Relaxed surfaces of MgSrGe (P4/nmm)

Miller indices refer to the conventional cell with roughly a = 4.6 Å, c = 7.5 Å. A slab's termination, or an adsorbate's site, needn't be the most stable one. Unless it was free, the lattice is the bulk crystal's, which may come from another functional.

A (001) slab (4 Ge, 4 Mg and 4 Sr atoms), relaxed in r2SCAN:
12
Lattice="4.554 0 0 0 4.554 0 0 0 28.1241" pbc="T T F"
Sr 3.416 3.416 7.707
Ge 1.139 1.139 8.604
Mg 3.416 1.139 10.27
Mg 1.139 3.416 10.27
Ge 3.416 3.416 11.934
Sr 1.139 1.139 12.854
Sr 3.416 3.416 15.27
Ge 1.139 1.139 16.19
Mg 3.416 1.139 17.854
Mg 1.139 3.416 17.854
Ge 3.416 3.416 19.521
Sr 1.139 1.139 20.417

A (111) slab (10 Ge, 10 Mg and 10 Sr atoms), relaxed in r2SCAN:
30
Lattice="6.4404 0 0 3.2202 8.2251 0 0 0 28.9159" pbc="T T F"
Ge 6.44 0.956 7.919
Sr 3.22 1.735 7.925
Mg 4.672 7.05 8.588
Mg 8.209 7.05 8.588
Sr 6.44 3.891 9.021
Ge 3.22 4.793 9.307
Ge 6.44 7.808 10.613
Sr 6.44 0.515 11.147
Mg 4.815 5.707 11.48
Mg 8.065 5.707 11.48
Sr 3.22 2.697 11.897
Ge 6.44 3.587 12.335
Ge 3.22 6.615 13.663
Sr 6.44 7.421 13.959
Mg 4.818 4.443 14.458
Mg 8.063 4.443 14.458
Sr 6.44 1.465 14.957
Ge 3.22 2.27 15.253
Ge 6.44 5.299 16.581
Sr 3.22 6.188 17.019
Mg 1.625 3.179 17.436
Mg 4.815 3.179 17.436
Sr 3.22 0.145 17.769
Ge 6.44 1.078 18.303
Ge 3.22 4.093 19.609
Sr 6.44 4.995 19.895
Mg 1.769 1.836 20.328
Mg 4.672 1.836 20.328
Sr 3.22 7.151 20.991
Ge 6.44 7.93 20.997

A (101) slab (8 Ge, 8 Mg and 8 Sr atoms), relaxed in r2SCAN:
24
Lattice="4.554 0 0 0 8.833 0 0 0 30.3014" pbc="T T F"
Sr 3.416 0.397 7.907
Mg 3.416 5.724 8.385
Ge 1.139 7.293 8.98
Ge 3.416 3.231 9.46
Mg 1.139 4.583 10.113
Sr 1.139 1.313 10.94
Sr 3.416 6.857 11.594
Mg 3.416 3.541 12.218
Ge 1.139 4.975 13.052
Ge 3.416 0.935 13.326
Mg 1.139 2.379 14.178
Sr 1.139 7.814 14.801
Sr 3.416 4.597 15.5
Mg 3.416 1.199 16.123
Ge 1.139 2.644 16.975
Ge 3.416 7.436 17.25
Mg 1.139 0.037 18.083
Sr 1.139 5.554 18.708
Sr 3.416 2.266 19.361
Mg 3.416 7.828 20.188
Ge 1.139 0.347 20.842
Ge 3.416 5.119 21.321
Mg 1.139 6.688 21.916
Sr 1.139 3.182 22.394

A (203) slab (14 Ge, 14 Mg and 14 Sr atoms), relaxed in r2SCAN:
42
Lattice="4.554 0 0 0 20.3907 0 0 0 27.2323" pbc="T T F"
Mg 3.416 19.608 7.836
Sr 3.416 2.703 7.931
Ge 3.416 17.044 8.502
Ge 1.139 0.636 8.694
Sr 1.139 14.913 9.216
Mg 3.416 7.646 9.357
Sr 3.416 11.106 9.449
Mg 1.139 18.22 9.37
Ge 3.416 5.06 10.019
Ge 1.139 9.07 10.228
Mg 1.139 6.268 10.896
Sr 1.139 2.907 11.103
Mg 3.416 16.657 11.166
Sr 3.416 20.014 11.198
Ge 3.416 13.823 11.586
Ge 1.139 17.872 12.351
Sr 1.139 11.592 12.627
Sr 3.416 8.219 12.705
Mg 3.416 4.839 12.758
Mg 1.139 15.081 12.763
Ge 3.416 2.089 13.412
Ge 1.139 6.097 13.82
Mg 1.139 3.347 14.475
Mg 3.416 13.496 14.469
Sr 1.139 20.357 14.528
Sr 3.416 16.984 14.606
Ge 3.416 10.704 14.882
Ge 1.139 14.753 15.646
Sr 1.139 8.562 16.034
Sr 3.416 5.279 16.13
Mg 1.139 11.919 16.067
Mg 3.416 1.918 16.336
Ge 3.416 19.506 17.005
Ge 1.139 3.126 17.213
Sr 1.139 17.471 17.783
Mg 1.139 0.54 17.875
Mg 3.416 10.356 17.862
Sr 3.416 13.664 18.016
Ge 3.416 7.549 18.538
Ge 1.139 11.533 18.73
Sr 1.139 5.483 19.302
Mg 1.139 8.968 19.396

A (100) slab (6 Ge, 6 Mg and 6 Sr atoms), relaxed in r2SCAN:
18
Lattice="4.554 0 0 0 7.5685 0 0 0 26.7851" pbc="T T F"
Mg 3.416 7.049 7.673
Sr 1.139 2.542 7.756
Ge 1.139 5.741 7.886
Ge 3.416 1.589 9.837
Mg 1.139 7.472 9.942
Sr 3.416 4.889 10.088
Sr 1.139 2.54 12.204
Mg 3.416 7.535 12.24
Ge 1.139 5.902 12.34
Ge 3.416 1.666 14.445
Mg 1.139 0.034 14.545
Sr 3.416 5.028 14.582
Sr 1.139 2.679 16.697
Mg 3.416 0.097 16.843
Ge 1.139 5.98 16.948
Ge 3.416 1.828 18.899
Sr 3.416 5.026 19.029
Mg 1.139 0.519 19.112

A (211) slab (12 Ge, 12 Mg and 12 Sr atoms), relaxed in r2SCAN:
36
Lattice="8.833 0 0 -4.1371 9.0358 0 0 0 27.3207" pbc="T T F"
Ge -3.029 8.089 8.064
Mg 3.437 6.926 8.329
Sr -0.351 6.636 8.566
Sr 2.853 1.484 8.776
Mg 8.298 0.723 9.225
Ge 3.133 4.605 9.697
Ge 1.6 8.946 9.708
Mg 0.703 3.69 10.365
Sr 5.971 3.163 10.503
Sr 5.24 7.068 11.044
Mg 1.847 6.531 11.177
Ge 0.839 1.315 11.707
Ge -0.797 5.559 11.689
Mg 7.096 0.338 12.176
Sr -0.424 8.845 12.385
Sr 2.817 3.723 12.896
Mg -0.603 3.171 13.185
Ge 5.652 2.223 13.67
Ge 3.181 6.958 13.651
Mg 0.603 6.01 14.136
Sr 6.016 5.458 14.425
Sr 0.424 0.336 14.936
Mg 1.737 8.843 15.144
Ge 0.797 3.622 15.631
Ge -0.839 7.866 15.614
Mg 6.986 2.65 16.143
Sr 3.593 2.113 16.276
Sr 2.862 6.018 16.817
Mg -0.703 5.491 16.956
Ge 7.233 0.235 17.612
Ge 5.7 4.576 17.624
Mg 0.535 8.458 18.095
Sr -2.853 7.697 18.545
Sr 0.351 2.545 18.755
Mg 5.396 2.255 18.992
Ge 3.029 1.092 19.257

A (312) slab (16 Ge, 16 Mg and 16 Sr atoms), relaxed in r2SCAN:
48
Lattice="9.9378 0 0 1.5902 11.735 0 0 0 26.3327" pbc="T T F"
Mg 8.675 2.583 7.887
Ge 10.257 11.631 8.033
Sr 3.886 5.173 8.137
Sr 7.805 9.971 8.885
Mg 0.934 0.809 9.089
Ge 6.547 3.837 9.101
Ge 1.32 3.479 9.189
Mg 6.869 6.489 9.251
Sr 1.722 9.185 9.289
Ge 4.52 7.638 10.216
Sr 4.055 2.038 10.287
Mg 8.973 4.603 10.263
Ge 9.096 7.415 10.504
Mg 4.646 10.33 10.653
Sr 7.939 1.303 10.826
Sr 1.975 5.807 11.531
Mg 1.05 2.522 11.81
Mg 6.801 8.373 11.79
Ge 2.456 11.427 11.789
Ge 6.973 11.172 11.864
Sr 5.934 5.027 12.087
Sr 9.824 9.654 12.777
Ge 8.686 3.537 13.073
Mg 8.905 6.32 13.102
Mg 3.119 0.466 13.23
Ge 3.339 3.25 13.26
Sr 3.791 8.868 13.556
Sr 6.091 1.76 14.246
Mg 1.037 4.264 14.523
Ge 1.221 7.095 14.544
Ge 6.642 7.349 14.469
Mg 6.814 10.149 14.542
Sr 10.049 0.979 14.802
Sr 4.086 5.483 15.507
Mg 8.969 8.191 15.68
Ge 4.519 11.106 15.828
Sr 7.969 4.748 16.046
Mg 3.052 2.183 16.069
Ge 9.095 10.884 16.116
Sr 1.955 9.336 17.044
Mg 5.155 0.297 17.082
Ge 0.767 3.307 17.143
Ge 5.478 2.949 17.231
Mg 1.153 5.978 17.244
Sr 5.81 8.551 17.448
Sr 8.139 1.613 18.195
Ge 3.358 6.891 18.3
Mg 3.35 4.203 18.445

A (103) slab (10 Ge, 10 Mg and 10 Sr atoms), relaxed in r2SCAN:
30
Lattice="4.554 0 0 0 15.6184 0 0 0 26.028" pbc="T T F"
Ge 3.416 15.346 7.897
Mg 3.416 2.361 8.018
Sr 1.139 13.069 8.05
Mg 1.139 0.604 9.11
Sr 3.416 5.635 9.105
Ge 1.139 3.482 9.285
Ge 3.416 11.548 10.047
Sr 1.139 9.231 10.156
Mg 3.416 14.309 10.382
Sr 3.416 1.87 11.376
Mg 1.139 12.376 11.485
Ge 1.139 15.125 11.862
Ge 3.416 7.549 11.957
Sr 1.139 5.065 12.282
Mg 3.416 10.333 12.534
Mg 1.139 8.32 13.494
Sr 3.416 13.589 13.746
Ge 1.139 11.105 14.071
Ge 3.416 3.529 14.166
Mg 3.416 6.278 14.543
Sr 1.139 1.166 14.652
Mg 1.139 4.345 15.646
Sr 3.416 9.423 15.872
Ge 1.139 7.106 15.981
Ge 3.416 15.172 16.743
Mg 3.416 2.432 16.918
Sr 1.139 13.019 16.923
Mg 1.139 0.675 18.01
Sr 3.416 5.585 17.978
Ge 1.139 3.308 18.131

A (113) slab (12 Ge, 12 Mg and 12 Sr atoms), relaxed in r2SCAN:
36
Lattice="6.4404 0 0 3.2202 12.2723 0 0 0 27.4022" pbc="T T F"
Sr 6.44 1.547 7.898
Ge 3.22 2.278 8.438
Mg 1.77 4.588 8.766
Mg 4.671 4.588 8.766
Ge 3.22 6.823 9.158
Sr 6.44 7.338 9.687
Sr 6.44 11.597 9.716
Ge 3.22 12.171 10.525
Mg 1.632 2.13 10.812
Mg 4.809 2.13 10.812
Ge 6.44 4.37 10.976
Sr 3.22 9.042 11.435
Sr 3.22 4.973 11.828
Ge 6.44 9.576 12.294
Mg 4.845 11.862 12.783
Mg 8.036 11.862 12.783
Ge 3.22 1.862 13.092
Sr 6.44 6.522 13.581
Sr 6.44 2.411 13.821
Ge 3.22 7.071 14.31
Mg 4.816 9.343 14.619
Mg 8.065 9.344 14.62
Ge 3.22 11.629 15.108
Sr 3.22 3.96 15.575
Sr 6.44 12.163 15.967
Ge 6.44 4.563 16.427
Mg 4.809 6.803 16.59
Mg 8.072 6.803 16.59
Ge 6.44 9.034 16.877
Sr 6.44 1.595 17.716
Sr 3.22 9.608 17.686
Ge 3.22 2.11 18.244
Mg 1.77 4.345 18.636
Mg 4.671 4.345 18.636
Ge 3.22 6.655 18.964
Sr 6.44 7.386 19.505

A (301) slab (14 Ge, 14 Mg and 14 Sr atoms), relaxed in r2SCAN:
42
Lattice="4.554 0 0 0 23.1576 0 0 0 25.5489" pbc="T T F"
Sr 3.416 1.919 7.835
Mg 3.416 14.733 8.097
Ge 3.416 4.992 8.392
Mg 1.139 6.36 8.438
Ge 1.139 16.167 8.482
Sr 1.139 19.261 8.855
Sr 3.416 9.382 9.202
Mg 3.416 22.066 9.494
Ge 1.139 0.445 9.629
Ge 3.416 12.487 10.026
Mg 1.139 13.996 10.109
Sr 1.139 3.757 10.431
Mg 3.416 6.303 10.752
Sr 3.416 16.548 10.765
Ge 1.139 7.974 10.977
Ge 3.416 19.96 11.277
Mg 1.139 21.563 11.608
Sr 1.139 11.184 11.996
Sr 3.416 1.015 12.22
Mg 3.416 13.673 12.501
Ge 3.416 4.285 12.724
Ge 1.139 15.29 12.825
Mg 1.139 5.902 13.048
Sr 1.139 18.561 13.329
Sr 3.416 8.391 13.553
Mg 3.416 21.17 13.941
Ge 1.139 22.773 14.272
Ge 3.416 11.602 14.572
Sr 1.139 3.027 14.784
Mg 1.139 13.272 14.797
Sr 3.416 15.818 15.117
Mg 3.416 5.579 15.439
Ge 1.139 7.089 15.523
Ge 3.416 19.13 15.92
Mg 1.139 20.667 16.055
Sr 1.139 10.194 16.347
Sr 3.416 0.315 16.694
Ge 3.416 3.409 17.067
Mg 3.416 13.215 17.111
Ge 1.139 14.583 17.157
Mg 1.139 4.842 17.452
Sr 1.139 17.657 17.714

A (110) slab (20 Ge, 20 Mg and 20 Sr atoms), relaxed in r2SCAN:
60
Lattice="6.4404 0 0 0 15.137 0 0 0 31.501" pbc="T T F"
Mg 1.61 0 7.79
Mg 4.83 0 7.79
Sr 3.22 5.816 8.92
Sr 0 9.321 8.92
Ge 3.22 1.749 9.039
Ge 0 13.388 9.039
Sr 0 2.907 9.285
Sr 3.22 12.23 9.285
Ge 0 6.034 9.531
Ge 3.22 9.103 9.531
Mg 1.61 0 10.779
Mg 4.83 0 10.779
Mg 1.61 7.568 11.169
Mg 4.83 7.568 11.169
Ge 0 1.678 12.345
Sr 3.22 2.721 12.342
Sr 0 12.416 12.342
Ge 3.22 13.459 12.345
Sr 0 5.03 12.633
Sr 3.22 10.107 12.633
Ge 3.22 5.926 12.76
Ge 0 9.211 12.76
Mg 1.61 0 13.957
Mg 4.83 0 13.957
Mg 1.61 7.568 14.345
Mg 4.83 7.568 14.345
Ge 3.22 1.676 15.544
Ge 0 13.461 15.544
Sr 0 2.597 15.656
Sr 3.22 12.54 15.656
Sr 3.22 4.971 15.845
Sr 0 10.166 15.845
Ge 0 5.893 15.957
Ge 3.22 9.244 15.957
Mg 1.61 0 17.156
Mg 4.83 0 17.156
Mg 1.61 7.568 17.544
Mg 4.83 7.568 17.544
Ge 0 1.643 18.741
Ge 3.22 13.494 18.741
Sr 3.22 2.538 18.867
Sr 0 12.599 18.867
Sr 0 4.848 19.159
Ge 3.22 5.891 19.156
Ge 0 9.246 19.156
Sr 3.22 10.289 19.159
Mg 1.61 0 20.332
Mg 4.83 0 20.332
Mg 1.61 7.568 20.722
Mg 4.83 7.568 20.722
Ge 3.22 1.534 21.97
Ge 0 13.603 21.97
Sr 3.22 4.662 22.216
Sr 0 10.475 22.216
Ge 0 5.819 22.462
Ge 3.22 9.318 22.462
Sr 0 1.753 22.581
Sr 3.22 13.384 22.581
Mg 1.61 7.568 23.711
Mg 4.83 7.568 23.711
